Relaxed structures from a DFT study of CH2CCH adsorbed on Al-terminated θ-CuAl2(001)

They can include metastable forms and reference structures, such as a clean host or a free molecule. Learned potentials proposed many of the starting structures, and made any amorphous part.

A slab (Al64C3Cu24H3), relaxed in rev-vdW-DF2 with the first 48 atoms held:
94
Lattice="12.0884 0 0 0 12.0884 0 0 0 25" pbc="T T F"
Al 3.979 0.957 6
Al 10.023 0.957 6
Al 0.957 2.065 6
Al 7.001 2.065 6
Al 5.088 3.979 6
Al 11.132 3.979 6
Al 2.065 5.088 6
Al 8.11 5.088 6
Al 3.979 7.001 6
Al 10.023 7.001 6
Al 0.957 8.11 6
Al 7.001 8.11 6
Al 5.088 10.023 6
Al 11.132 10.023 6
Al 2.065 11.132 6
Al 8.11 11.132 6
Cu 0 0 7.218
Cu 6.044 0 7.218
Cu 3.022 3.022 7.218
Cu 9.066 3.022 7.218
Cu 0 6.044 7.218
Cu 6.044 6.044 7.218
Cu 3.022 9.066 7.218
Cu 9.066 9.066 7.218
Al 2.065 0.957 8.435
Al 8.11 0.957 8.435
Al 5.088 2.065 8.435
Al 11.132 2.065 8.435
Al 0.957 3.979 8.435
Al 7.001 3.979 8.435
Al 3.979 5.088 8.435
Al 10.023 5.088 8.435
Al 2.065 7.001 8.435
Al 8.11 7.001 8.435
Al 5.088 8.11 8.435
Al 11.132 8.11 8.435
Al 0.957 10.023 8.435
Al 7.001 10.023 8.435
Al 3.979 11.132 8.435
Al 10.023 11.132 8.435
Cu 0 0 9.653
Cu 6.044 0 9.653
Cu 3.022 3.022 9.653
Cu 9.066 3.022 9.653
Cu 0 6.044 9.653
Cu 6.044 6.044 9.653
Cu 3.022 9.066 9.653
Cu 9.066 9.066 9.653
Al 10.021 0.935 10.803
Al 3.982 0.965 10.818
Al 0.95 2.091 10.801
Al 11.133 3.953 10.799
Al 2.066 5.109 10.781
Al 8.078 5.066 10.826
Al 9.97 6.95 10.751
Al 3.954 7.01 10.795
Al 7.005 8.114 10.832
Al 5.113 10.003 10.813
Al 8.142 11.123 10.802
Al 2.078 11.15 10.768
Al 7 2.064 10.853
Al 5.085 3.985 10.869
Al 0.971 8.11 10.88
Al 11.161 10.041 10.93
Cu 0.003 0.042 12.1
Cu 6.092 0.002 12.134
Cu 9.052 2.984 12.132
Cu 3.035 3.093 12.146
Cu 12.076 5.993 12.059
Cu 3.005 9.063 12.139
Cu 5.978 6.045 12.156
Cu 9.126 9.067 12.164
Al 11.159 8.033 13
Al 8.33 0.738 13.062
Al 2.119 1.018 13.083
Al 5.123 2.092 13.133
Al 11.161 2.107 13.111
Al 0.934 3.987 13.138
Al 6.966 3.953 13.138
Al 9.983 5.089 13.087
Al 3.654 5.408 13.068
Al 8.123 6.949 13.107
Al 5.132 8.174 13.104
Al 7.026 10.002 13.132
Al 4.018 11.182 13.085
Al 1.36 10.464 13.31
Al 1.739 7.267 13.511
Al 10.225 10.986 13.492
C 0.322 8.19 14.687
C 0.197 9.598 14.682
C 11.217 10.378 15.268
H 11.843 7.63 15.46
H 11.514 11.382 15.611
H 10.554 9.87 15.987

A slab (Al64C3Cu24H3), relaxed in rev-vdW-DF2 with the first 48 atoms held:
94
Lattice="12.0884 0 0 0 12.0884 0 0 0 25" pbc="T T F"
Al 3.979 0.957 6
Al 10.023 0.957 6
Al 0.957 2.065 6
Al 7.001 2.065 6
Al 5.088 3.979 6
Al 11.132 3.979 6
Al 2.065 5.088 6
Al 8.11 5.088 6
Al 3.979 7.001 6
Al 10.023 7.001 6
Al 0.957 8.11 6
Al 7.001 8.11 6
Al 5.088 10.023 6
Al 11.132 10.023 6
Al 2.065 11.132 6
Al 8.11 11.132 6
Cu 0 0 7.218
Cu 6.044 0 7.218
Cu 3.022 3.022 7.218
Cu 9.066 3.022 7.218
Cu 0 6.044 7.218
Cu 6.044 6.044 7.218
Cu 3.022 9.066 7.218
Cu 9.066 9.066 7.218
Al 2.065 0.957 8.435
Al 8.11 0.957 8.435
Al 5.088 2.065 8.435
Al 11.132 2.065 8.435
Al 0.957 3.979 8.435
Al 7.001 3.979 8.435
Al 3.979 5.088 8.435
Al 10.023 5.088 8.435
Al 2.065 7.001 8.435
Al 8.11 7.001 8.435
Al 5.088 8.11 8.435
Al 11.132 8.11 8.435
Al 0.957 10.023 8.435
Al 7.001 10.023 8.435
Al 3.979 11.132 8.435
Al 10.023 11.132 8.435
Cu 0 0 9.653
Cu 6.044 0 9.653
Cu 3.022 3.022 9.653
Cu 9.066 3.022 9.653
Cu 0 6.044 9.653
Cu 6.044 6.044 9.653
Cu 3.022 9.066 9.653
Cu 9.066 9.066 9.653
Al 3.978 0.932 10.815
Al 9.99 0.924 10.841
Al 0.959 2.08 10.82
Al 7.019 2.053 10.814
Al 5.119 3.958 10.818
Al 11.146 3.981 10.82
Al 2.088 5.11 10.801
Al 8.117 5.099 10.816
Al 3.988 7.01 10.845
Al 9.998 7 10.815
Al 0.936 8.141 10.818
Al 6.992 8.13 10.812
Al 5.109 10.014 10.813
Al 11.12 10.04 10.814
Al 2.077 11.139 10.817
Al 8.093 11.114 10.934
Cu 12.086 0.025 12.132
Cu 3.048 3.005 12.12
Cu 9.091 3.02 12.131
Cu 6.037 6.044 12.128
Cu 12.071 6.07 12.12
Cu 3.022 9.059 12.128
Cu 9.049 9.081 12.111
Cu 6.061 12.07 12.112
Al 2.149 0.885 13.087
Al 5.14 2.071 13.104
Al 11.255 2.19 13.054
Al 1.01 4.031 13.131
Al 6.989 3.954 13.108
Al 3.94 5.109 13.095
Al 9.951 5.171 13.086
Al 2.086 6.963 13.095
Al 8.087 7.032 13.14
Al 5.206 8.228 13.073
Al 11.139 8.162 13.104
Al 0.932 10.011 13.109
Al 4.01 11.11 13.139
Al 8.05 1.054 13.204
Al 10.12 11.072 13.202
Al 7.046 10.065 13.444
C 8.918 11.939 14.561
C 7.919 10.938 15.008
H 9.457 0.389 15.365
C 7.634 10.653 16.297
H 6.887 9.904 16.572
H 8.138 11.159 17.132
